Relaxed structures from a DFT study of atomic F adsorbed on Si-terminated tetragonal MoSi2(112) precovered with 16.9 Si per nm²

They can include metastable forms and reference structures, such as a clean host or a free molecule. Learned potentials proposed many of the starting structures, and made any amorphous part.

A slab (FMo24Si81), relaxed in rev-vdW-DF2 with the first 48 atoms held:
106
Lattice="12.8556 0 0 -3.222 9.6417 0 0 0 27.5" pbc="T T F"
Si 3.178 3.18 6
Si 9.606 3.18 6
Si -0.039 6.394 6
Si 6.389 6.394 6
Si 3.172 9.608 6
Si 9.6 9.608 6
Si 5.609 2.397 6.673
Si 12.036 2.397 6.673
Si 2.392 5.611 6.673
Si 8.82 5.611 6.673
Si -0.825 8.825 6.673
Si 5.603 8.825 6.673
Mo 1.581 1.583 7.321
Mo 8.009 1.583 7.321
Mo 4.793 4.797 7.321
Mo 11.22 4.797 7.321
Mo 1.576 8.011 7.321
Mo 8.004 8.011 7.321
Si 3.982 0.769 7.968
Si 10.41 0.769 7.968
Si 0.765 3.983 7.968
Si 7.193 3.983 7.968
Si 3.977 7.197 7.968
Si 10.404 7.197 7.968
Si 3.196 3.199 8.641
Si 9.624 3.199 8.641
Si -0.02 6.413 8.641
Si 6.407 6.413 8.641
Si 3.191 9.627 8.641
Si 9.619 9.627 8.641
Mo 5.597 2.385 9.289
Mo 12.024 2.385 9.289
Mo 2.38 5.599 9.289
Mo 8.808 5.599 9.289
Mo -0.836 8.813 9.289
Mo 5.591 8.813 9.289
Si 1.57 1.571 9.937
Si 7.997 1.571 9.937
Si 4.781 4.785 9.937
Si 11.209 4.785 9.937
Si 1.564 7.999 9.937
Si 7.992 7.999 9.937
Si 4 0.787 10.609
Si 10.428 0.787 10.609
Si 0.784 4.001 10.609
Si 7.212 4.001 10.609
Si 3.995 7.215 10.609
Si 10.423 7.215 10.609
Mo 3.181 3.184 11.289
Mo 9.599 3.179 11.285
Mo -0.013 6.389 11.299
Mo 6.416 6.424 11.293
Mo 3.163 9.63 11.269
Mo 9.621 9.635 11.283
Si 5.572 2.411 11.892
Si 12.024 2.411 11.899
Si 2.377 5.605 11.919
Si -0.818 8.788 11.929
Si 5.596 8.826 11.926
Si 8.83 5.584 11.999
Si 1.632 7.979 12.489
Si 8.019 8.09 12.479
Si 1.6 1.596 12.568
Si 7.992 1.602 12.601
Si 4.778 4.826 12.605
Si 11.152 4.78 12.728
Mo 10.405 0.854 13.229
Mo 7.101 3.986 13.223
Mo -2.366 7.241 13.197
Mo 4.007 7.251 13.157
Mo 4.049 0.731 13.303
Mo 0.809 3.961 13.28
Si 3.206 3.167 13.849
Si 6.69 6.417 13.792
Si 3.191 9.566 13.768
Si 9.532 9.581 13.84
Si 9.44 3.198 13.869
Si 0.026 6.38 13.879
Si 11.63 2.933 14.538
Si 5.949 2.163 14.636
Si 2.904 5.4 14.555
Si -1.133 9.312 14.585
Si 5.378 9.448 14.678
Si 8.708 7.348 14.981
Si 1.231 8.277 14.971
Si 1.203 2.551 15.444
Si 5.981 4.663 15.493
Si 11.084 0.072 15.591
Si 5.189 6.961 15.585
Si -1.725 6.516 15.654
Si 3.438 1.634 15.758
Si 8.169 3.828 15.866
Si 0.481 4.91 15.969
Si 3.046 7.639 16.416
Si -0.684 8.428 16.733
Si -0.353 1.388 16.926
Si 6.854 2.11 16.877
Si 11.586 3.564 16.906
Si 4.7 3.282 17.006
Si 9.763 5.12 17.019
Si 2.596 5.327 16.961
Si 6.506 8.35 17.004
Si 4.429 9.543 16.952
Si 8.704 7.265 17.415
Si -2.612 9.084 17.927
F -2.387 9.184 19.536

A slab (FMo24Si81), relaxed in rev-vdW-DF2 with the first 48 atoms held:
106
Lattice="12.8556 0 0 -3.222 9.6417 0 0 0 27.5" pbc="T T F"
Si 3.178 3.18 6
Si 9.606 3.18 6
Si -0.039 6.394 6
Si 6.389 6.394 6
Si 3.172 9.608 6
Si 9.6 9.608 6
Si 5.609 2.397 6.673
Si 12.036 2.397 6.673
Si 2.392 5.611 6.673
Si 8.82 5.611 6.673
Si -0.825 8.825 6.673
Si 5.603 8.825 6.673
Mo 1.581 1.583 7.321
Mo 8.009 1.583 7.321
Mo 4.793 4.797 7.321
Mo 11.22 4.797 7.321
Mo 1.576 8.011 7.321
Mo 8.004 8.011 7.321
Si 3.982 0.769 7.968
Si 10.41 0.769 7.968
Si 0.765 3.983 7.968
Si 7.193 3.983 7.968
Si 3.977 7.197 7.968
Si 10.404 7.197 7.968
Si 3.196 3.199 8.641
Si 9.624 3.199 8.641
Si -0.02 6.413 8.641
Si 6.407 6.413 8.641
Si 3.191 9.627 8.641
Si 9.619 9.627 8.641
Mo 5.597 2.385 9.289
Mo 12.024 2.385 9.289
Mo 2.38 5.599 9.289
Mo 8.808 5.599 9.289
Mo -0.836 8.813 9.289
Mo 5.591 8.813 9.289
Si 1.57 1.571 9.937
Si 7.997 1.571 9.937
Si 4.781 4.785 9.937
Si 11.209 4.785 9.937
Si 1.564 7.999 9.937
Si 7.992 7.999 9.937
Si 4 0.787 10.609
Si 10.428 0.787 10.609
Si 0.784 4.001 10.609
Si 7.212 4.001 10.609
Si 3.995 7.215 10.609
Si 10.423 7.215 10.609
Mo 3.194 3.195 11.326
Mo 9.601 3.178 11.289
Mo -0.005 6.382 11.318
Mo 6.411 6.42 11.316
Mo 3.161 9.619 11.281
Mo 9.619 9.637 11.277
Si 5.579 2.403 11.883
Si 12.004 2.41 11.895
Si 2.384 5.603 11.888
Si -0.809 8.785 11.895
Si 5.585 8.814 11.926
Si 8.841 5.58 11.983
Si 1.601 1.586 12.488
Si 1.634 7.973 12.536
Si 8.008 8.08 12.472
Si 7.99 1.591 12.597
Si 4.806 4.835 12.598
Si 11.158 4.789 12.725
Mo 10.381 0.841 13.233
Mo 7.13 3.965 13.218
Mo 4.009 7.229 13.222
Mo -2.351 7.264 13.205
Mo 4.051 0.727 13.309
Mo 0.821 3.938 13.324
Si 9.456 3.184 13.848
Si 6.782 6.384 13.813
Si 3.187 9.528 13.781
Si 9.453 9.562 13.812
Si 3.176 3.101 13.905
Si 0.039 6.426 13.873
Si 2.727 5.41 14.499
Si -1.173 9.258 14.474
Si 5.985 2.1 14.572
Si 11.622 2.933 14.586
Si 5.424 9.401 14.724
Si 8.731 7.348 15.023
Si 1.115 1.988 15.148
Si 1.077 8.381 15.147
Si 6.052 4.627 15.472
Si 11.072 0.029 15.618
Si 5.382 6.919 15.627
Si -1.681 6.463 15.663
Si 0.368 4.867 15.838
Si 3.419 1.494 15.889
Si 8.233 3.885 15.895
Si 3.151 7.566 16.011
Si 3.917 3.85 16.196
Si 7.051 2.012 16.732
Si -0.889 8.504 16.684
Si 11.645 3.447 16.939
Si -0.31 1.251 16.984
Si 2.369 5.503 17.015
Si 4.474 9.427 16.957
Si 9.849 5.112 17.098
Si 6.592 8.302 17.103
Si 8.874 7.334 17.461
F 6.264 2.507 18.078
Si -2.538 9.117 18.346

A slab (FMo24Si81), relaxed in rev-vdW-DF2 with the first 48 atoms held:
106
Lattice="12.8556 0 0 -3.222 9.6417 0 0 0 27.5" pbc="T T F"
Si 3.178 3.18 6
Si 9.606 3.18 6
Si -0.039 6.394 6
Si 6.389 6.394 6
Si 3.172 9.608 6
Si 9.6 9.608 6
Si 5.609 2.397 6.673
Si 12.036 2.397 6.673
Si 2.392 5.611 6.673
Si 8.82 5.611 6.673
Si -0.825 8.825 6.673
Si 5.603 8.825 6.673
Mo 1.581 1.583 7.321
Mo 8.009 1.583 7.321
Mo 4.793 4.797 7.321
Mo 11.22 4.797 7.321
Mo 1.576 8.011 7.321
Mo 8.004 8.011 7.321
Si 3.982 0.769 7.968
Si 10.41 0.769 7.968
Si 0.765 3.983 7.968
Si 7.193 3.983 7.968
Si 3.977 7.197 7.968
Si 10.404 7.197 7.968
Si 3.196 3.199 8.641
Si 9.624 3.199 8.641
Si -0.02 6.413 8.641
Si 6.407 6.413 8.641
Si 3.191 9.627 8.641
Si 9.619 9.627 8.641
Mo 5.597 2.385 9.289
Mo 12.024 2.385 9.289
Mo 2.38 5.599 9.289
Mo 8.808 5.599 9.289
Mo -0.836 8.813 9.289
Mo 5.591 8.813 9.289
Si 1.57 1.571 9.937
Si 7.997 1.571 9.937
Si 4.781 4.785 9.937
Si 11.209 4.785 9.937
Si 1.564 7.999 9.937
Si 7.992 7.999 9.937
Si 4 0.787 10.609
Si 10.428 0.787 10.609
Si 0.784 4.001 10.609
Si 7.212 4.001 10.609
Si 3.995 7.215 10.609
Si 10.423 7.215 10.609
Mo 3.187 3.19 11.298
Mo 9.604 3.181 11.277
Mo -0.002 6.386 11.3
Mo 6.408 6.42 11.306
Mo 3.168 9.628 11.292
Mo 9.611 9.631 11.253
Si 5.572 2.412 11.893
Si 12.027 2.416 11.897
Si 2.378 5.605 11.936
Si -0.812 8.781 11.89
Si 5.593 8.819 11.918
Si 8.846 5.58 11.986
Si 1.629 7.974 12.533
Si 8.018 8.076 12.479
Si 1.578 1.594 12.571
Si 8.004 1.603 12.585
Si 4.79 4.832 12.633
Si 11.174 4.784 12.737
Mo 10.394 0.854 13.207
Mo 7.126 3.973 13.213
Mo -2.355 7.246 13.177
Mo 4.024 7.272 13.234
Mo 4.021 0.728 13.262
Mo 0.824 3.958 13.28
Si 9.487 3.196 13.84
Si 6.75 6.395 13.806
Si 3.136 9.569 13.838
Si 9.47 9.577 13.801
Si 3.228 3.13 13.858
Si 0.035 6.391 13.893
Si -1.21 9.335 14.422
Si 5.871 2.187 14.548
Si 11.667 2.924 14.56
Si 2.898 5.367 14.574
Si 5.434 9.366 14.627
Si 8.751 7.332 14.975
Si 1.063 8.386 15.068
Si 1.248 2.62 15.512
Si 6.047 4.593 15.501
Si 11.104 0.089 15.591
Si 5.315 6.855 15.632
Si -1.68 6.59 15.668
Si 3.4 1.471 15.788
Si 8.262 3.848 15.823
Si 0.495 4.959 16.003
Si 3.092 7.641 16.08
Si -0.855 8.716 16.642
Si 5.066 2.857 16.821
Si 4.514 9.492 16.848
Si -0.281 1.347 16.949
Si 11.616 3.537 16.921
Si 9.821 5.167 17.01
Si 2.628 5.412 16.961
Si 6.582 8.309 17.019
Si 7.279 2.131 17.208
Si 8.855 7.369 17.406
Si -2.562 9.174 18.284
F 7.835 2.524 18.696
